Relaxed structures from a DFT study of a free-standing (-111) film of 5 cation layers cut from monoclinic (P21/c) ZrO2; with 6 H2O taken up on each face per 44 Å² cell

They can include metastable forms, forms that only their symmetry keeps from distorting, and reference structures, such as a clean host or a free molecule. Many lattices were held, and may come from another functional. Learned potentials proposed many of the starting structures, and made any amorphous part.

A film (24 H, 52 O and 20 Zr atoms), relaxed in r2SCAN+rVV10:
96
Lattice="6.7597 0 0 3.2553 6.5656 0 0 0 35.8" pbc="T T F"
H 6.176 0.316 6.986
O 9.07 6.016 7.228
H 7.401 5.276 7.494
O 6.885 2.053 7.717
H 6.909 3.032 7.653
H 3.005 5.608 7.775
O 6.834 4.744 8.084
H 7.62 1.801 8.334
H 5.606 1.756 8.611
H 5.193 4.943 8.699
H 4.917 0.424 8.946
H 7.404 4.648 8.888
O 4.361 5.316 9.078
H 2.864 1.42 9.188
O 4.885 1.361 9.199
H 4.588 6.288 9.173
O 1.965 1.253 9.515
H 1.73 3.339 9.939
O 8.458 4.283 10.182
O 5.604 3.605 10.81
O 0.1 0.174 11.078
Zr 3.685 4.578 11.213
O 3.964 0.006 11.431
Zr 5.378 1.612 11.466
O 3.391 2.551 11.472
Zr 2.036 0.962 11.647
Zr 7.075 4.576 11.927
O 7.379 2.404 12.272
O 5.149 5.496 12.461
O 9.051 4.773 12.76
O 5.179 1.836 13.488
O 2.352 1.164 13.861
O 6.883 4.327 14.05
Zr 7.128 2.089 14.386
O 0.183 0.066 14.63
Zr 5.378 5.728 14.67
O 4.061 4.137 14.836
Zr 8.88 5.051 14.787
Zr 3.866 2.113 15.066
O 7.369 6.46 15.416
O 1.882 3.043 15.584
O 5.811 2.313 15.96
O 5.191 6.036 16.676
O 9.129 5.29 17.04
O 3.637 1.876 17.212
Zr 7.146 6.218 17.557
Zr 2.137 3.283 17.824
O 6.947 4.191 17.774
O 7.574 1.706 18.031
Zr 5.626 2.613 17.98
Zr 3.868 6.245 18.248
O 4.124 4.021 18.593
O 5.391 0.607 18.765
O 5.824 6.427 19.128
O 1.95 3.583 19.845
O 5.879 2.854 20.221
O 3.646 6.001 20.389
Zr 3.895 3.784 20.739
Zr 5.64 0.845 21.017
O 3.699 1.759 20.97
Zr 2.382 0.168 21.135
O 7.578 5.83 21.173
Zr 7.392 3.808 21.418
O 0.877 1.57 21.755
O 5.408 4.732 21.944
O 2.58 4.06 22.317
O 5.468 1.12 23.045
O 2.611 0.398 23.343
O 7.14 3.491 23.533
Zr 0.685 1.318 23.877
Zr 5.723 4.932 24.158
O 4.368 3.343 24.332
Zr 2.381 4.283 24.34
O 3.795 5.888 24.374
Zr 4.075 1.316 24.591
O 7.659 5.72 24.728
O 2.155 2.289 24.994
O 6.06 1.612 25.622
H 6.028 2.556 25.865
O 5.791 4.643 26.29
O 2.872 4.533 26.606
H 4.892 4.476 26.616
H 6.423 6.173 26.631
O 3.396 0.58 26.726
H 7.113 1.246 26.916
H 2.838 5.47 26.86
H 2.564 0.954 27.104
H 2.15 4.138 27.193
H 6.895 4.094 27.469
O 0.923 1.151 27.72
H 4.751 0.287 28.026
O 7.63 3.842 28.085
H 7.606 2.862 28.15
H 0.356 0.618 28.31
O 8.701 6.443 28.571
H 8.338 5.578 28.814

A film (24 H, 52 O and 20 Zr atoms), relaxed in r2SCAN+rVV10:
96
Lattice="6.7597 0 0 3.2553 6.5656 0 0 0 35.9" pbc="T T F"
H 3.021 2.395 7.015
H 7.448 3.078 7.473
O 6.523 3.372 7.576
O 2.509 2.766 7.74
H 6.627 4.335 7.731
H 2.4 2.017 8.426
O 7.188 5.941 8.413
H 3.423 4.01 8.494
H 5.741 2.208 8.569
H 4.961 0.778 8.681
H 6.453 6.436 8.854
H 4.895 4.166 8.973
O 4.029 4.601 9.014
H 7.64 5.441 9.136
O 5.318 1.552 9.173
H 1.167 0.587 9.275
O 2.014 0.986 9.518
H 8.311 3.488 9.873
O 8.387 4.36 10.283
O 5.592 3.641 10.893
O 0.106 0.105 11.112
Zr 3.642 4.553 11.296
O 3.38 2.5 11.422
Zr 5.387 1.6 11.473
O 7.25 6.564 11.505
Zr 2.049 0.928 11.672
Zr 7.054 4.566 12.012
O 7.371 2.369 12.285
O 5.148 5.496 12.538
O 9.046 4.696 12.848
O 5.17 1.864 13.508
O 2.348 1.163 13.904
O 6.871 4.302 14.128
Zr 7.123 2.073 14.422
O 0.167 0.049 14.659
Zr 5.368 5.723 14.727
O 4.062 4.129 14.929
Zr 8.871 5.031 14.867
Zr 3.866 2.099 15.109
O 7.361 6.452 15.465
O 1.877 3.019 15.642
O 5.813 2.266 16.008
O 5.179 6.059 16.732
O 9.121 5.285 17.096
O 3.635 1.87 17.267
Zr 7.136 6.216 17.613
O 6.937 4.183 17.801
Zr 2.131 3.272 17.877
Zr 5.62 2.607 18.028
O 7.568 1.704 18.11
Zr 3.86 6.239 18.306
O 4.118 4.017 18.643
O 5.384 0.6 18.82
O 5.82 6.409 19.186
O 1.942 3.595 19.896
O 5.872 2.855 20.273
O 3.64 6.001 20.447
Zr 3.889 3.784 20.792
O 3.691 1.759 21.015
Zr 5.634 0.847 21.071
Zr 2.376 0.168 21.192
O 7.572 5.832 21.236
Zr 7.385 3.808 21.472
O 0.871 1.571 21.808
O 5.402 4.731 21.999
O 2.575 4.054 22.371
O 5.461 1.127 23.098
O 2.605 0.4 23.398
O 7.135 3.493 23.588
Zr 0.679 1.32 23.931
Zr 5.718 4.933 24.213
O 4.363 3.346 24.391
Zr 2.376 4.284 24.394
O 3.789 5.89 24.425
Zr 4.07 1.318 24.648
O 7.654 5.723 24.781
O 2.149 2.29 25.049
O 6.055 1.613 25.677
H 6.023 2.557 25.92
O 5.788 4.647 26.346
O 2.866 4.541 26.661
H 4.89 4.48 26.673
H 6.421 6.176 26.689
O 3.394 0.583 26.783
H 2.837 5.48 26.908
H 7.109 1.251 26.972
H 2.562 0.957 27.161
H 2.146 4.15 27.253
H 6.894 4.101 27.531
O 0.919 1.156 27.776
H 4.748 0.293 28.096
O 7.629 3.85 28.148
H 7.606 2.87 28.21
H 0.351 0.626 28.368
O 8.697 6.455 28.645
H 8.339 5.587 28.885

A film (24 H, 52 O and 20 Zr atoms), relaxed in r2SCAN+rVV10:
96
Lattice="6.7597 0 0 3.2553 6.5656 0 0 0 35.9" pbc="T T F"
H 3.02 2.377 7.02
H 7.451 3.06 7.476
O 6.525 3.357 7.574
O 2.51 2.746 7.748
H 6.632 4.32 7.731
H 2.401 1.996 8.432
O 7.193 5.924 8.416
H 3.425 3.991 8.496
H 5.744 2.192 8.569
H 4.965 0.761 8.684
H 6.457 6.417 8.857
H 4.898 4.152 8.973
O 4.031 4.585 9.013
H 7.646 5.424 9.138
O 5.324 1.535 9.175
H 1.172 0.562 9.277
O 2.02 0.961 9.518
H 8.315 3.477 9.873
O 8.391 4.348 10.284
O 5.596 3.63 10.893
O 0.109 0.091 11.114
Zr 3.647 4.54 11.296
O 3.384 2.486 11.415
Zr 5.391 1.588 11.472
O 7.256 6.552 11.513
Zr 2.053 0.916 11.674
Zr 7.059 4.552 12.013
O 7.375 2.356 12.283
O 5.153 5.482 12.539
O 9.052 4.675 12.849
O 5.172 1.862 13.508
O 2.351 1.155 13.903
O 6.875 4.29 14.129
Zr 7.126 2.062 14.423
O 0.169 0.036 14.645
Zr 5.372 5.713 14.722
O 4.069 4.12 14.942
Zr 8.875 5.02 14.868
Zr 3.869 2.088 15.11
O 7.364 6.442 15.458
O 1.88 3.007 15.643
O 5.818 2.24 16.011
O 5.179 6.072 16.724
O 9.124 5.282 17.091
O 3.637 1.863 17.269
Zr 7.14 6.212 17.606
O 6.937 4.175 17.768
Zr 2.132 3.268 17.878
Zr 5.621 2.608 18.027
O 7.576 1.702 18.137
Zr 3.865 6.232 18.299
O 4.115 4.014 18.635
O 5.387 0.595 18.814
O 5.827 6.37 19.181
O 1.933 3.639 19.893
O 5.871 2.871 20.261
O 3.642 6.002 20.447
Zr 3.883 3.79 20.794
Zr 5.636 0.859 21.038
O 3.682 1.759 20.962
Zr 2.38 0.167 21.182
O 7.582 5.844 21.26
Zr 7.385 3.819 21.48
O 0.876 1.59 21.775
O 5.4 4.725 22.001
O 2.579 4.017 22.396
O 5.458 1.206 23.055
O 2.598 0.399 23.365
O 7.136 3.525 23.62
Zr 0.692 1.329 23.89
Zr 5.697 4.965 24.23
Zr 2.358 4.293 24.432
O 3.749 5.895 24.39
O 4.367 3.395 24.488
Zr 4.104 1.341 24.608
O 7.641 5.789 24.79
O 2.155 2.251 25.012
O 6.119 1.534 25.62
H 6.195 2.404 26.032
O 5.728 4.921 26.385
H 6.575 5.32 26.628
O 2.427 4.344 26.729
H 6.86 0.457 26.765
O 3.717 1.294 26.891
H 2.848 1.725 26.927
H 4.544 6.03 27.047
H 2.782 5.12 27.22
H 2.001 3.69 27.334
H 4.319 1.892 27.408
H 5.342 3.887 27.47
O 3.808 6.523 27.488
H 1.111 1.566 28.174
O 5.231 3.137 28.154
O 7.974 2.53 28.33
H 7.048 2.824 28.429
H 4.719 3.507 28.88
